Relaxed structures from a DFT study of these cases:
- a 2-atom Ta cluster on bare TiN(111), ending in Ti
- a single Ta adatom on bare TiN(111), ending in Ti
- a 3-atom Ta cluster on bare TiN(111), ending in Ti
- a 4-atom Ta cluster on bare TiN(111), ending in Ti
- a 5-atom Ta cluster on bare TiN(111), ending in Ti
- a 6-atom Ta cluster on bare TiN(111), ending in Ti

They can include metastable forms and reference structures, such as a clean host or a free molecule. Learned potentials proposed many of the starting structures, and made any amorphous part.

A slab (N36O12TaTi48, net moment 2.1 μB), relaxed in PBEsol with the first 48 atoms held:
97
Lattice="10.3475 0 0 -5.1737 8.9612 0 0 0 26.7" pbc="T T F"
O 1.725 0 2
O 6.898 0 2
O -0.862 1.494 2
O 4.311 1.494 2
O 1.725 2.987 2
O 6.898 2.987 2
O -0.862 4.481 2
O 4.311 4.481 2
O -3.449 5.974 2
O 1.725 5.974 2
O -0.862 7.468 2
O 4.311 7.468 2
Ti 3.449 0 2.95
Ti 8.623 0 2.95
Ti 0.862 1.494 2.95
Ti 6.036 1.494 2.95
Ti -1.725 2.987 2.95
Ti 3.449 2.987 2.95
Ti 0.862 4.481 2.95
Ti 6.036 4.481 2.95
Ti -1.725 5.974 2.95
Ti 3.449 5.974 2.95
Ti -4.312 7.468 2.95
Ti 0.862 7.468 2.95
N 0 0 4.17
N 5.174 0 4.17
N 2.587 1.494 4.17
N 7.761 1.494 4.17
N 0 2.987 4.17
N 5.174 2.987 4.17
N -2.587 4.481 4.17
N 2.587 4.481 4.17
N 0 5.974 4.17
N 5.174 5.974 4.17
N -2.587 7.468 4.17
N 2.587 7.468 4.17
Ti 1.725 0 5.389
Ti 6.898 0 5.389
Ti -0.862 1.494 5.389
Ti 4.311 1.494 5.389
Ti 1.725 2.987 5.389
Ti 6.898 2.987 5.389
Ti -0.862 4.481 5.389
Ti 4.311 4.481 5.389
Ti -3.449 5.974 5.389
Ti 1.725 5.974 5.389
Ti -0.862 7.468 5.389
Ti 4.311 7.468 5.389
N 3.438 0 6.616
N 8.63 0.013 6.602
N 0.868 1.503 6.616
N 6.039 1.489 6.613
N -1.719 2.996 6.616
N 3.454 2.978 6.616
N 0.865 4.486 6.613
N 6.041 4.471 6.616
N -1.735 5.974 6.616
N 3.456 5.962 6.602
N 0.848 7.468 6.602
N 6.03 7.468 6.613
Ti 0.007 0.017 7.837
Ti 7.772 1.508 7.837
Ti 0.01 3.005 7.85
Ti 2.599 4.466 7.838
Ti -0.019 5.978 7.838
Ti 5.181 5.956 7.838
Ti 2.586 7.467 7.765
Ti -0.019 8.958 7.838
Ti 2.586 1.494 7.857
Ti 5.184 2.969 7.85
Ti -2.587 4.48 7.857
Ti -2.608 7.468 7.85
N 1.726 5.977 9.005
N 4.309 7.467 9.002
N 1.725 8.958 9.002
N -0.85 1.515 9.065
N 4.318 1.488 9.089
N 1.727 2.996 9.089
N 6.9 2.978 9.089
N -0.856 4.487 9.088
N 4.323 4.46 9.066
N 6.89 5.977 9.089
N -0.886 7.468 9.066
N -3.458 8.959 9.089
Ti 3.421 6.027 10.129
Ti 0.922 7.47 10.129
Ti 3.42 8.911 10.126
Ti 6.064 1.446 10.176
Ti 0.851 1.5 10.154
Ti -1.714 2.981 10.154
Ti 3.46 2.993 10.155
Ti 0.889 4.526 10.174
Ti 6.025 4.475 10.154
Ti -1.725 5.987 10.154
Ti 5.98 7.468 10.176
Ti -1.724 8.949 10.154
Ta 2.599 7.487 12.12

A slab (N36O12TaTi48, net moment 4.2 μB), relaxed in r2SCAN+rVV10 with the first 48 atoms held:
97
Lattice="10.3475 0 0 -5.1737 8.9612 0 0 0 26.7" pbc="T T F"
O 1.725 0 2
O 6.898 0 2
O -0.862 1.494 2
O 4.311 1.494 2
O 1.725 2.987 2
O 6.898 2.987 2
O -0.862 4.481 2
O 4.311 4.481 2
O -3.449 5.974 2
O 1.725 5.974 2
O -0.862 7.468 2
O 4.311 7.468 2
Ti 3.449 0 2.95
Ti 8.623 0 2.95
Ti 0.862 1.494 2.95
Ti 6.036 1.494 2.95
Ti -1.725 2.987 2.95
Ti 3.449 2.987 2.95
Ti 0.862 4.481 2.95
Ti 6.036 4.481 2.95
Ti -1.725 5.974 2.95
Ti 3.449 5.974 2.95
Ti -4.312 7.468 2.95
Ti 0.862 7.468 2.95
N 0 0 4.17
N 5.174 0 4.17
N 2.587 1.494 4.17
N 7.761 1.494 4.17
N 0 2.987 4.17
N 5.174 2.987 4.17
N -2.587 4.481 4.17
N 2.587 4.481 4.17
N 0 5.974 4.17
N 5.174 5.974 4.17
N -2.587 7.468 4.17
N 2.587 7.468 4.17
Ti 1.725 0 5.389
Ti 6.898 0 5.389
Ti -0.862 1.494 5.389
Ti 4.311 1.494 5.389
Ti 1.725 2.987 5.389
Ti 6.898 2.987 5.389
Ti -0.862 4.481 5.389
Ti 4.311 4.481 5.389
Ti -3.449 5.974 5.389
Ti 1.725 5.974 5.389
Ti -0.862 7.468 5.389
Ti 4.311 7.468 5.389
N 3.44 0.001 6.633
N 8.629 0.011 6.617
N 0.868 1.502 6.633
N 6.039 1.489 6.629
N -1.72 2.996 6.633
N 3.453 2.979 6.633
N 0.865 4.486 6.629
N 6.041 4.473 6.633
N -1.734 5.974 6.633
N 3.455 5.964 6.617
N 0.85 7.468 6.617
N 6.03 7.468 6.628
Ti 2.587 7.467 7.79
Ti 0.007 0.016 7.865
Ti 2.587 1.494 7.89
Ti 7.771 1.507 7.865
Ti 0.01 3.004 7.871
Ti 5.183 2.971 7.87
Ti -2.587 4.481 7.89
Ti 2.597 4.468 7.866
Ti -0.016 5.977 7.866
Ti 5.18 5.959 7.866
Ti -2.606 7.468 7.87
Ti -0.017 8.959 7.866
N 1.727 5.978 9.032
N 4.308 7.467 9.031
N 1.726 8.958 9.031
N -0.852 1.512 9.079
N 4.316 1.492 9.107
N 1.723 2.993 9.108
N 6.898 2.982 9.108
N -0.857 4.482 9.108
N 4.322 4.463 9.08
N 6.894 5.978 9.107
N -0.883 7.468 9.079
N -3.453 8.958 9.108
Ti 6.062 1.449 10.237
Ti 0.844 1.495 10.219
Ti -1.715 2.971 10.22
Ti 3.459 3.003 10.217
Ti 0.889 4.527 10.238
Ti 6.017 4.48 10.219
Ti -1.716 5.991 10.217
Ti 3.422 6.022 10.191
Ti 0.917 7.468 10.191
Ti 5.984 7.467 10.236
Ti -1.716 8.945 10.22
Ti 3.422 8.914 10.187
Ta 2.589 7.474 12.192

A slab (N36O12TaTi48, net moment 3.2 μB), relaxed in RPBE with the first 48 atoms held:
97
Lattice="10.3475 0 0 -5.1737 8.9612 0 0 0 26.7" pbc="T T F"
O 1.725 0 2
O 6.898 0 2
O -0.862 1.494 2
O 4.311 1.494 2
O 1.725 2.987 2
O 6.898 2.987 2
O -0.862 4.481 2
O 4.311 4.481 2
O -3.449 5.974 2
O 1.725 5.974 2
O -0.862 7.468 2
O 4.311 7.468 2
Ti 3.449 0 2.95
Ti 8.623 0 2.95
Ti 0.862 1.494 2.95
Ti 6.036 1.494 2.95
Ti -1.725 2.987 2.95
Ti 3.449 2.987 2.95
Ti 0.862 4.481 2.95
Ti 6.036 4.481 2.95
Ti -1.725 5.974 2.95
Ti 3.449 5.974 2.95
Ti -4.312 7.468 2.95
Ti 0.862 7.468 2.95
N 0 0 4.17
N 5.174 0 4.17
N 2.587 1.494 4.17
N 7.761 1.494 4.17
N 0 2.987 4.17
N 5.174 2.987 4.17
N -2.587 4.481 4.17
N 2.587 4.481 4.17
N 0 5.974 4.17
N 5.174 5.974 4.17
N -2.587 7.468 4.17
N 2.587 7.468 4.17
Ti 1.725 0 5.389
Ti 6.898 0 5.389
Ti -0.862 1.494 5.389
Ti 4.311 1.494 5.389
Ti 1.725 2.987 5.389
Ti 6.898 2.987 5.389
Ti -0.862 4.481 5.389
Ti 4.311 4.481 5.389
Ti -3.449 5.974 5.389
Ti 1.725 5.974 5.389
Ti -0.862 7.468 5.389
Ti 4.311 7.468 5.389
N 8.629 0.01 6.65
N 3.44 0.001 6.665
N 0.867 1.502 6.665
N 6.038 1.49 6.662
N -1.72 2.995 6.665
N 3.454 2.979 6.665
N 0.865 4.485 6.662
N 6.041 4.473 6.665
N -1.734 5.974 6.665
N 3.455 5.964 6.65
N 0.851 7.468 6.65
N 6.031 7.468 6.661
Ti 2.587 7.467 7.849
Ti 0.007 0.016 7.917
Ti 2.587 1.494 7.94
Ti 7.771 1.507 7.918
Ti 0.009 3.003 7.928
Ti 5.183 2.971 7.928
Ti -2.587 4.481 7.94
Ti 2.597 4.467 7.918
Ti -0.017 5.977 7.918
Ti 5.181 5.958 7.918
Ti -2.605 7.468 7.929
Ti -0.017 8.959 7.918
N 1.725 5.976 9.114
N 4.31 7.468 9.111
N 1.725 8.96 9.112
N -0.851 1.513 9.162
N 4.316 1.49 9.188
N 1.726 2.993 9.188
N 6.899 2.981 9.188
N -0.857 4.485 9.188
N 4.322 4.462 9.162
N 6.892 5.977 9.188
N -0.884 7.468 9.163
N -3.455 8.959 9.188
Ti 0.848 1.498 10.308
Ti 6.061 1.451 10.331
Ti -1.714 2.977 10.308
Ti 3.46 2.997 10.308
Ti 0.887 4.522 10.331
Ti 6.022 4.477 10.308
Ti -1.721 5.989 10.308
Ti 3.424 6.02 10.283
Ti 0.915 7.469 10.283
Ti 5.986 7.468 10.331
Ti -1.721 8.947 10.308
Ti 3.423 8.917 10.281
Ta 2.595 7.479 12.327

A slab (N36O12Ta2Ti48, net moment 2.4 μB), relaxed in PBEsol with the first 48 atoms held:
98
Lattice="10.3475 0 0 -5.1737 8.9612 0 0 0 26.7" pbc="T T F"
O 1.725 0 2
O 6.898 0 2
O -0.862 1.494 2
O 4.311 1.494 2
O 1.725 2.987 2
O 6.898 2.987 2
O -0.862 4.481 2
O 4.311 4.481 2
O -3.449 5.974 2
O 1.725 5.974 2
O -0.862 7.468 2
O 4.311 7.468 2
Ti 3.449 0 2.95
Ti 8.623 0 2.95
Ti 0.862 1.494 2.95
Ti 6.036 1.494 2.95
Ti -1.725 2.987 2.95
Ti 3.449 2.987 2.95
Ti 0.862 4.481 2.95
Ti 6.036 4.481 2.95
Ti -1.725 5.974 2.95
Ti 3.449 5.974 2.95
Ti -4.312 7.468 2.95
Ti 0.862 7.468 2.95
N 0 0 4.17
N 5.174 0 4.17
N 2.587 1.494 4.17
N 7.761 1.494 4.17
N 0 2.987 4.17
N 5.174 2.987 4.17
N -2.587 4.481 4.17
N 2.587 4.481 4.17
N 0 5.974 4.17
N 5.174 5.974 4.17
N -2.587 7.468 4.17
N 2.587 7.468 4.17
Ti 1.725 0 5.389
Ti 6.898 0 5.389
Ti -0.862 1.494 5.389
Ti 4.311 1.494 5.389
Ti 1.725 2.987 5.389
Ti 6.898 2.987 5.389
Ti -0.862 4.481 5.389
Ti 4.311 4.481 5.389
Ti -3.449 5.974 5.389
Ti 1.725 5.974 5.389
Ti -0.862 7.468 5.389
Ti 4.311 7.468 5.389
N 3.448 0 6.603
N 8.611 0 6.604
N 0.864 1.505 6.602
N 6.027 1.499 6.613
N -1.721 2.985 6.617
N 3.457 3 6.616
N 0.873 4.482 6.618
N 6.047 4.479 6.618
N -1.716 5.961 6.616
N 3.453 5.976 6.617
N 0.853 7.463 6.613
N 6.037 7.456 6.601
Ti 5.164 0 7.839
Ti 10.342 0 7.789
Ti 2.589 1.518 7.824
Ti 7.74 1.492 7.839
Ti 0.014 3 7.845
Ti 5.187 5.961 7.845
Ti -2.585 7.443 7.824
Ti 2.566 7.468 7.839
Ti 5.18 3.002 7.857
Ti -2.569 4.469 7.861
Ti 2.605 4.492 7.861
Ti 0.006 5.959 7.856
N 1.712 0 8.961
N -0.864 1.502 9.011
N 4.31 7.459 9.01
N 6.876 0 9.062
N 4.322 1.525 9.058
N 1.732 2.994 9.084
N 6.907 2.986 9.091
N -0.855 4.473 9.1
N 4.319 4.488 9.101
N -3.441 5.967 9.085
N 1.733 5.975 9.091
N -0.851 7.436 9.057
Ti 3.418 0 10.082
Ti 3.5 8.96 10.113
Ti 0.854 1.417 10.173
Ti 6.039 1.487 10.155
Ti -1.7 2.948 10.174
Ti 3.439 2.959 10.173
Ti 0.873 4.475 10.166
Ti 6.047 4.486 10.166
Ti -1.735 6.003 10.174
Ti 3.474 6.013 10.174
Ti -4.32 7.543 10.174
Ti 0.865 7.475 10.154
Ta -3.006 8.957 12.214
Ta 4.922 8.959 12.222

A slab (N36O12Ta2Ti48, net moment 4.6 μB), relaxed in r2SCAN+rVV10 with the first 48 atoms held:
98
Lattice="10.3475 0 0 -5.1737 8.9612 0 0 0 26.7" pbc="T T F"
O 1.725 0 2
O 6.898 0 2
O -0.862 1.494 2
O 4.311 1.494 2
O 1.725 2.987 2
O 6.898 2.987 2
O -0.862 4.481 2
O 4.311 4.481 2
O -3.449 5.974 2
O 1.725 5.974 2
O -0.862 7.468 2
O 4.311 7.468 2
Ti 3.449 0 2.95
Ti 8.623 0 2.95
Ti 0.862 1.494 2.95
Ti 6.036 1.494 2.95
Ti -1.725 2.987 2.95
Ti 3.449 2.987 2.95
Ti 0.862 4.481 2.95
Ti 6.036 4.481 2.95
Ti -1.725 5.974 2.95
Ti 3.449 5.974 2.95
Ti -4.312 7.468 2.95
Ti 0.862 7.468 2.95
N 0 0 4.17
N 5.174 0 4.17
N 2.587 1.494 4.17
N 7.761 1.494 4.17
N 0 2.987 4.17
N 5.174 2.987 4.17
N -2.587 4.481 4.17
N 2.587 4.481 4.17
N 0 5.974 4.17
N 5.174 5.974 4.17
N -2.587 7.468 4.17
N 2.587 7.468 4.17
Ti 1.725 0 5.389
Ti 6.898 0 5.389
Ti -0.862 1.494 5.389
Ti 4.311 1.494 5.389
Ti 1.725 2.987 5.389
Ti 6.898 2.987 5.389
Ti -0.862 4.481 5.389
Ti 4.311 4.481 5.389
Ti -3.449 5.974 5.389
Ti 1.725 5.974 5.389
Ti -0.862 7.468 5.389
Ti 4.311 7.468 5.389
N 3.448 0 6.617
N 8.613 0 6.618
N 0.864 1.505 6.615
N 6.028 1.499 6.629
N -1.722 2.984 6.631
N 3.456 2.998 6.63
N 0.871 4.484 6.635
N 6.045 4.478 6.635
N -1.717 5.963 6.63
N 3.452 5.978 6.631
N 0.855 7.463 6.629
N 6.038 7.456 6.615
Ti 10.34 0 7.809
Ti 2.59 1.517 7.848
Ti -2.584 7.445 7.848
Ti 5.162 0 7.867
Ti 7.744 1.493 7.863
Ti 0.011 2.998 7.868
Ti 5.176 2.996 7.886
Ti -2.569 4.471 7.885
Ti 2.605 4.491 7.885
Ti 0.003 5.965 7.885
Ti 5.185 5.963 7.868
Ti 2.57 7.468 7.863
N 1.712 0 8.987
N -0.865 1.504 9.039
N 4.308 7.458 9.039
N 6.882 0 9.073
N 4.32 1.525 9.089
N 1.732 2.992 9.096
N 6.905 2.988 9.11
N -0.856 4.476 9.117
N 4.317 4.486 9.117
N -3.442 5.969 9.096
N 1.732 5.973 9.11
N -0.853 7.437 9.088
Ti 3.419 0 10.138
Ti 8.674 0 10.168
Ti 0.854 1.423 10.225
Ti 6.048 1.478 10.219
Ti -1.701 2.955 10.239
Ti 3.432 2.968 10.232
Ti 0.874 4.465 10.227
Ti 6.048 4.497 10.227
Ti -1.741 5.994 10.232
Ti 3.474 6.007 10.239
Ti -4.319 7.539 10.225
Ti 0.875 7.484 10.219
Ta 2.177 0 12.276
Ta 4.929 8.96 12.285

A slab (N36O12Ta2Ti48, net moment 3.7 μB), relaxed in RPBE with the first 48 atoms held:
98
Lattice="10.3475 0 0 -5.1737 8.9612 0 0 0 26.7" pbc="T T F"
O 1.725 0 2
O 6.898 0 2
O -0.862 1.494 2
O 4.311 1.494 2
O 1.725 2.987 2
O 6.898 2.987 2
O -0.862 4.481 2
O 4.311 4.481 2
O -3.449 5.974 2
O 1.725 5.974 2
O -0.862 7.468 2
O 4.311 7.468 2
Ti 3.449 0 2.95
Ti 8.623 0 2.95
Ti 0.862 1.494 2.95
Ti 6.036 1.494 2.95
Ti -1.725 2.987 2.95
Ti 3.449 2.987 2.95
Ti 0.862 4.481 2.95
Ti 6.036 4.481 2.95
Ti -1.725 5.974 2.95
Ti 3.449 5.974 2.95
Ti -4.312 7.468 2.95
Ti 0.862 7.468 2.95
N 0 0 4.17
N 5.174 0 4.17
N 2.587 1.494 4.17
N 7.761 1.494 4.17
N 0 2.987 4.17
N 5.174 2.987 4.17
N -2.587 4.481 4.17
N 2.587 4.481 4.17
N 0 5.974 4.17
N 5.174 5.974 4.17
N -2.587 7.468 4.17
N 2.587 7.468 4.17
Ti 1.725 0 5.389
Ti 6.898 0 5.389
Ti -0.862 1.494 5.389
Ti 4.311 1.494 5.389
Ti 1.725 2.987 5.389
Ti 6.898 2.987 5.389
Ti -0.862 4.481 5.389
Ti 4.311 4.481 5.389
Ti -3.449 5.974 5.389
Ti 1.725 5.974 5.389
Ti -0.862 7.468 5.389
Ti 4.311 7.468 5.389
N 3.447 0 6.65
N 8.614 0 6.652
N 0.863 1.504 6.65
N 6.029 1.499 6.66
N -1.721 2.985 6.665
N 3.456 2.998 6.664
N 0.872 4.482 6.667
N 6.046 4.479 6.667
N -1.718 5.963 6.664
N 3.453 5.976 6.665
N 0.855 7.463 6.66
N 6.037 7.458 6.65
Ti 5.164 0 7.914
Ti 10.342 0 7.872
Ti 2.589 1.518 7.905
Ti 7.741 1.494 7.915
Ti 0.013 2.998 7.924
Ti 5.178 2.999 7.937
Ti -2.569 4.47 7.939
Ti 2.605 4.492 7.939
Ti 0.004 5.962 7.937
Ti 5.187 5.964 7.924
Ti -2.585 7.444 7.905
Ti 2.568 7.467 7.915
N 1.713 0 9.074
N -0.864 1.503 9.118
N 4.31 7.459 9.118
N 6.877 0 9.152
N 4.322 1.525 9.158
N 1.732 2.993 9.183
N 6.905 2.987 9.189
N -0.855 4.474 9.2
N 4.318 4.488 9.2
N -3.442 5.968 9.183
N 1.732 5.974 9.19
N -0.851 7.437 9.158
Ti 3.426 0 10.227
Ti 8.664 0 10.257
Ti 0.856 1.423 10.336
Ti 6.042 1.482 10.306
Ti -1.701 2.951 10.329
Ti 3.439 2.965 10.325
Ti 0.873 4.472 10.316
Ti 6.047 4.49 10.316
Ti -1.735 5.996 10.325
Ti 3.472 6.01 10.329
Ti -4.318 7.539 10.336
Ti 0.868 7.48 10.306
Ta 2.186 0.001 12.422
Ta 10.076 0.001 12.427

A slab (N36O12Ta3Ti48), relaxed in PBEsol with the first 48 atoms held:
99
Lattice="10.3475 0 0 -5.1737 8.9612 0 0 0 26.7" pbc="T T F"
O 1.725 0 2
O 6.898 0 2
O -0.862 1.494 2
O 4.311 1.494 2
O 1.725 2.987 2
O 6.898 2.987 2
O -0.862 4.481 2
O 4.311 4.481 2
O -3.449 5.974 2
O 1.725 5.974 2
O -0.862 7.468 2
O 4.311 7.468 2
Ti 3.449 0 2.95
Ti 8.623 0 2.95
Ti 0.862 1.494 2.95
Ti 6.036 1.494 2.95
Ti -1.725 2.987 2.95
Ti 3.449 2.987 2.95
Ti 0.862 4.481 2.95
Ti 6.036 4.481 2.95
Ti -1.725 5.974 2.95
Ti 3.449 5.974 2.95
Ti -4.312 7.468 2.95
Ti 0.862 7.468 2.95
N 0 0 4.17
N 5.174 0 4.17
N 2.587 1.494 4.17
N 7.761 1.494 4.17
N 0 2.987 4.17
N 5.174 2.987 4.17
N -2.587 4.481 4.17
N 2.587 4.481 4.17
N 0 5.974 4.17
N 5.174 5.974 4.17
N -2.587 7.468 4.17
N 2.587 7.468 4.17
Ti 1.725 0 5.389
Ti 6.898 0 5.389
Ti -0.862 1.494 5.389
Ti 4.311 1.494 5.389
Ti 1.725 2.987 5.389
Ti 6.898 2.987 5.389
Ti -0.862 4.481 5.389
Ti 4.311 4.481 5.389
Ti -3.449 5.974 5.389
Ti 1.725 5.974 5.389
Ti -0.862 7.468 5.389
Ti 4.311 7.468 5.389
N 3.456 0.017 6.612
N 8.607 0 6.611
N 0.873 1.508 6.612
N 6.038 1.495 6.619
N -1.716 2.976 6.618
N 3.457 3.001 6.618
N 0.863 4.483 6.619
N 6.046 4.47 6.612
N -1.717 5.961 6.611
N 3.435 5.978 6.612
N -4.31 7.47 6.584
N 0.848 7.47 6.618
Ti -0.01 0.02 7.78
Ti 2.604 1.524 7.846
Ti -2.568 4.453 7.847
Ti 5.163 5.957 7.779
Ti -2.566 7.469 7.779
Ti 2.554 7.47 7.847
Ti 5.168 0.013 7.858
Ti 7.755 1.484 7.858
Ti 0.014 2.989 7.858
Ti 5.188 2.988 7.858
Ti 2.58 4.494 7.858
Ti -0.006 5.964 7.858
N 1.734 0.017 8.985
N -0.857 1.49 9.048
N 4.316 4.489 9.047
N -3.44 5.963 8.985
N -0.868 7.47 9.048
N 4.297 7.47 8.985
N 4.315 1.512 9.099
N 1.738 2.999 9.1
N 6.912 2.978 9.098
N -0.857 4.468 9.099
N 1.71 5.981 9.099
N 1.711 8.959 9.098
Ti -4.309 7.472 10.057
Ti 0.854 1.426 10.173
Ti 6.04 1.497 10.163
Ti -1.707 2.967 10.167
Ti 3.466 3.017 10.166
Ti 0.864 4.486 10.163
Ti 6.028 4.557 10.172
Ti -1.779 6.026 10.173
Ti 3.52 6.005 10.173
Ti 0.836 7.473 10.168
Ti -1.779 8.92 10.172
Ti 3.52 8.94 10.172
Ta 5.281 6.151 12.291
Ta -2.788 7.474 12.293
Ta -5.072 8.785 12.293

A slab (N36O12Ta3Ti48), relaxed in PBEsol with the first 48 atoms held:
99
Lattice="10.3475 0 0 -5.1737 8.9612 0 0 0 26.7" pbc="T T F"
O 1.725 0 2
O 6.898 0 2
O -0.862 1.494 2
O 4.311 1.494 2
O 1.725 2.987 2
O 6.898 2.987 2
O -0.862 4.481 2
O 4.311 4.481 2
O -3.449 5.974 2
O 1.725 5.974 2
O -0.862 7.468 2
O 4.311 7.468 2
Ti 3.449 0 2.95
Ti 8.623 0 2.95
Ti 0.862 1.494 2.95
Ti 6.036 1.494 2.95
Ti -1.725 2.987 2.95
Ti 3.449 2.987 2.95
Ti 0.862 4.481 2.95
Ti 6.036 4.481 2.95
Ti -1.725 5.974 2.95
Ti 3.449 5.974 2.95
Ti -4.312 7.468 2.95
Ti 0.862 7.468 2.95
N 0 0 4.17
N 5.174 0 4.17
N 2.587 1.494 4.17
N 7.761 1.494 4.17
N 0 2.987 4.17
N 5.174 2.987 4.17
N -2.587 4.481 4.17
N 2.587 4.481 4.17
N 0 5.974 4.17
N 5.174 5.974 4.17
N -2.587 7.468 4.17
N 2.587 7.468 4.17
Ti 1.725 0 5.389
Ti 6.898 0 5.389
Ti -0.862 1.494 5.389
Ti 4.311 1.494 5.389
Ti 1.725 2.987 5.389
Ti 6.898 2.987 5.389
Ti -0.862 4.481 5.389
Ti 4.311 4.481 5.389
Ti -3.449 5.974 5.389
Ti 1.725 5.974 5.389
Ti -0.862 7.468 5.389
Ti 4.311 7.468 5.389
N 3.449 0 6.627
N 0.874 1.478 6.613
N 6.017 1.492 6.613
N -1.725 2.987 6.581
N 3.431 2.982 6.618
N 0.864 4.497 6.605
N 6.021 4.474 6.605
N -1.717 5.992 6.613
N 3.449 5.974 6.616
N -4.298 7.455 6.618
N 0.867 7.486 6.618
N 3.462 8.952 6.605
Ti 7.743 1.48 7.779
Ti 0.02 2.979 7.779
Ti 5.136 2.969 7.847
Ti -2.59 4.503 7.779
Ti 2.577 4.495 7.843
Ti 0.003 6.016 7.847
Ti 5.166 5.959 7.843
Ti 2.604 7.469 7.843
Ti -5.139 8.938 7.847
Ti 5.164 0.02 7.874
Ti 2.575 1.475 7.874
Ti -2.565 7.467 7.874
N -0.849 1.484 8.965
N 6.884 2.981 8.965
N -0.861 4.497 8.965
N 1.724 0 9.133
N 6.883 0.012 9.063
N 4.311 1.494 9.133
N 1.722 2.968 9.063
N 4.279 4.47 9.078
N -3.431 5.982 9.063
N 1.732 6.008 9.078
N 4.337 7.445 9.078
N -0.862 7.468 9.133
Ti 8.622 0.054 10.099
Ti -1.725 2.987 10.051
Ti 0.817 4.453 10.099
Ti 6.083 4.455 10.099
Ti 3.449 0 10.182
Ti 0.751 1.572 10.249
Ti 6.159 1.551 10.249
Ti 3.429 2.994 10.172
Ti -1.736 5.839 10.249
Ti 3.449 5.974 10.155
Ti 6.04 7.447 10.172
Ti 0.878 7.481 10.172
Ta 8.365 1.478 12.26
Ta -0.289 3.519 12.26
Ta 7.444 3.965 12.26

A slab (N36O12Ta3Ti48), relaxed in PBEsol with the first 48 atoms held:
99
Lattice="10.3475 0 0 -5.1737 8.9612 0 0 0 26.7" pbc="T T F"
O 1.725 0 2
O 6.898 0 2
O -0.862 1.494 2
O 4.311 1.494 2
O 1.725 2.987 2
O 6.898 2.987 2
O -0.862 4.481 2
O 4.311 4.481 2
O -3.449 5.974 2
O 1.725 5.974 2
O -0.862 7.468 2
O 4.311 7.468 2
Ti 3.449 0 2.95
Ti 8.623 0 2.95
Ti 0.862 1.494 2.95
Ti 6.036 1.494 2.95
Ti -1.725 2.987 2.95
Ti 3.449 2.987 2.95
Ti 0.862 4.481 2.95
Ti 6.036 4.481 2.95
Ti -1.725 5.974 2.95
Ti 3.449 5.974 2.95
Ti -4.312 7.468 2.95
Ti 0.862 7.468 2.95
N 0 0 4.17
N 5.174 0 4.17
N 2.587 1.494 4.17
N 7.761 1.494 4.17
N 0 2.987 4.17
N 5.174 2.987 4.17
N -2.587 4.481 4.17
N 2.587 4.481 4.17
N 0 5.974 4.17
N 5.174 5.974 4.17
N -2.587 7.468 4.17
N 2.587 7.468 4.17
Ti 1.725 0 5.389
Ti 6.898 0 5.389
Ti -0.862 1.494 5.389
Ti 4.311 1.494 5.389
Ti 1.725 2.987 5.389
Ti 6.898 2.987 5.389
Ti -0.862 4.481 5.389
Ti 4.311 4.481 5.389
Ti -3.449 5.974 5.389
Ti 1.725 5.974 5.389
Ti -0.862 7.468 5.389
Ti 4.311 7.468 5.389
N 8.629 0.016 6.612
N 0.863 1.494 6.62
N 6.046 1.507 6.612
N -1.716 3.002 6.618
N 3.458 2.974 6.618
N 0.872 4.469 6.612
N 6.036 4.482 6.62
N -1.74 5.977 6.611
N 3.456 5.96 6.612
N 0.863 7.469 6.583
N 6.02 7.469 6.618
N -1.74 8.96 6.612
Ti 5.163 0.02 7.779
Ti 7.777 1.522 7.847
Ti 2.604 4.454 7.848
Ti -0.012 5.954 7.778
Ti -2.619 7.469 7.848
Ti 2.609 7.469 7.779
Ti -0.008 0.013 7.857
Ti 2.58 1.48 7.857
Ti 0.016 2.988 7.857
Ti 5.189 2.987 7.857
Ti -2.594 4.495 7.857
Ti 5.165 5.962 7.857
N 6.907 0.015 8.986
N 4.316 1.489 9.049
N -0.858 4.488 9.048
N 1.734 5.963 8.986
N -0.877 7.47 8.985
N 4.305 7.47 9.049
N -0.858 1.511 9.104
N 1.737 2.977 9.103
N 6.911 3 9.104
N 4.316 4.466 9.103
N 6.883 5.98 9.103
N -3.464 8.958 9.103
Ti 0.863 7.47 10.058
Ti 6.024 1.419 10.177
Ti 0.865 1.496 10.167
Ti -1.709 3.014 10.165
Ti 3.464 2.967 10.166
Ti 6.037 4.484 10.167
Ti 0.851 4.563 10.178
Ti -1.648 6.005 10.176
Ti 3.391 6.028 10.176
Ti 6.012 7.471 10.166
Ti -1.648 8.937 10.176
Ti 3.39 8.914 10.177
Ta 0.099 6.15 12.293
Ta 2.376 7.468 12.295
Ta 0.098 8.78 12.294
